Relaxed surfaces of AuCu3 (Pm-3m)

Miller indices refer to the conventional cell with roughly a = 3.7 Å. A slab's termination, or an adsorbate's site, needn't be the most stable one. Unless it was free, the lattice is the bulk crystal's, which may come from another functional.

A (111) slab (4 Au and 12 Cu atoms), relaxed in r2SCAN:
16
Lattice="5.2812 0 0 2.6406 4.5736 0 0 0 20.6881" pbc="T T F"
Au 0 0 7.074
Cu 2.641 0.051 7.176
Cu 1.364 2.262 7.176
Cu 3.917 2.262 7.176
Cu 1.314 0.758 9.273
Cu 3.968 0.758 9.273
Au 5.281 3.049 9.285
Cu 2.641 3.057 9.273
Au 2.641 1.525 11.403
Cu 5.281 1.517 11.415
Cu 3.954 3.815 11.415
Cu 6.608 3.815 11.415
Cu 4.005 2.312 13.512
Cu 6.558 2.312 13.512
Cu 5.281 4.523 13.512
Au 0 0 13.614

A (111) slab with O added as an adsorbate (4 Au, 12 Cu and 1 O atoms), relaxed in r2SCAN with the first 8 atoms held:
17
Lattice="5.2812 0 0 2.6406 4.5736 0 0 0 20.6881" pbc="T T F"
Au 0 0 5.824
Cu 2.641 0.051 5.926
Cu 1.364 2.262 5.926
Cu 3.917 2.262 5.926
Cu 1.314 0.758 8.023
Cu 3.968 0.758 8.023
Au 5.281 3.049 8.035
Cu 2.641 3.057 8.023
Cu 5.281 1.523 10.139
Cu 3.961 3.811 10.138
Cu 6.602 3.811 10.138
Au 2.64 1.524 10.214
Au 2.641 4.571 12.235
Cu 2.641 0.042 12.366
Cu 1.359 2.262 12.368
Cu 3.922 2.262 12.367
O 5.281 3.047 13.369

A (111) slab with O added as an adsorbate (4 Au, 12 Cu and 1 O atoms), relaxed in r2SCAN with the first 8 atoms held:
17
Lattice="5.2812 0 0 2.6406 4.5736 0 0 0 20.6881" pbc="T T F"
Au 0 0 5.824
Cu 2.641 0.051 5.926
Cu 1.364 2.262 5.926
Cu 3.917 2.262 5.926
Cu 1.314 0.758 8.023
Cu 3.968 0.758 8.023
Au 5.281 3.049 8.035
Cu 2.641 3.057 8.023
Au 2.641 1.524 10.134
Cu 5.281 1.542 10.187
Cu 3.976 3.802 10.186
Cu 6.586 3.802 10.186
Au 2.641 4.573 12.283
Cu 4.044 2.334 12.388
Cu 6.519 2.334 12.388
Cu 5.281 4.477 12.388
O 2.641 1.523 13.321

A (111) slab with OH added as an adsorbate (4 Au, 12 Cu, 1 H and 1 O atoms), relaxed in r2SCAN with the first 8 atoms held:
18
Lattice="5.2812 0 0 2.6406 4.5736 0 0 0 20.6881" pbc="T T F"
Au 0 0 5.824
Cu 2.641 0.051 5.926
Cu 1.364 2.262 5.926
Cu 3.917 2.262 5.926
Cu 1.314 0.758 8.023
Cu 3.968 0.758 8.023
Au 5.281 3.049 8.035
Cu 2.641 3.057 8.023
Cu 5.28 1.533 10.142
Cu 3.968 3.807 10.141
Cu 6.593 3.807 10.142
Au 2.64 1.525 10.194
Au 5.28 0 12.235
Cu 2.639 0.058 12.328
Cu 1.369 2.258 12.328
Cu 3.91 2.258 12.328
O 5.28 3.049 13.559
H 5.282 3.049 14.52

A (111) slab with OH added as an adsorbate (4 Au, 12 Cu, 1 H and 1 O atoms), relaxed in r2SCAN with the first 8 atoms held:
18
Lattice="5.2812 0 0 2.6406 4.5736 0 0 0 20.6881" pbc="T T F"
Au 0 0 5.824
Cu 2.641 0.051 5.926
Cu 1.364 2.262 5.926
Cu 3.917 2.262 5.926
Cu 1.314 0.758 8.023
Cu 3.968 0.758 8.023
Au 5.281 3.049 8.035
Cu 2.641 3.057 8.023
Au 2.641 1.524 10.153
Cu 5.282 1.54 10.171
Cu 3.975 3.803 10.171
Cu 6.588 3.803 10.171
Cu 4.042 2.332 12.317
Cu 6.521 2.333 12.317
Cu 5.282 4.479 12.317
Au 2.641 4.573 12.266
O 2.641 1.524 13.551
H 2.643 1.524 14.513
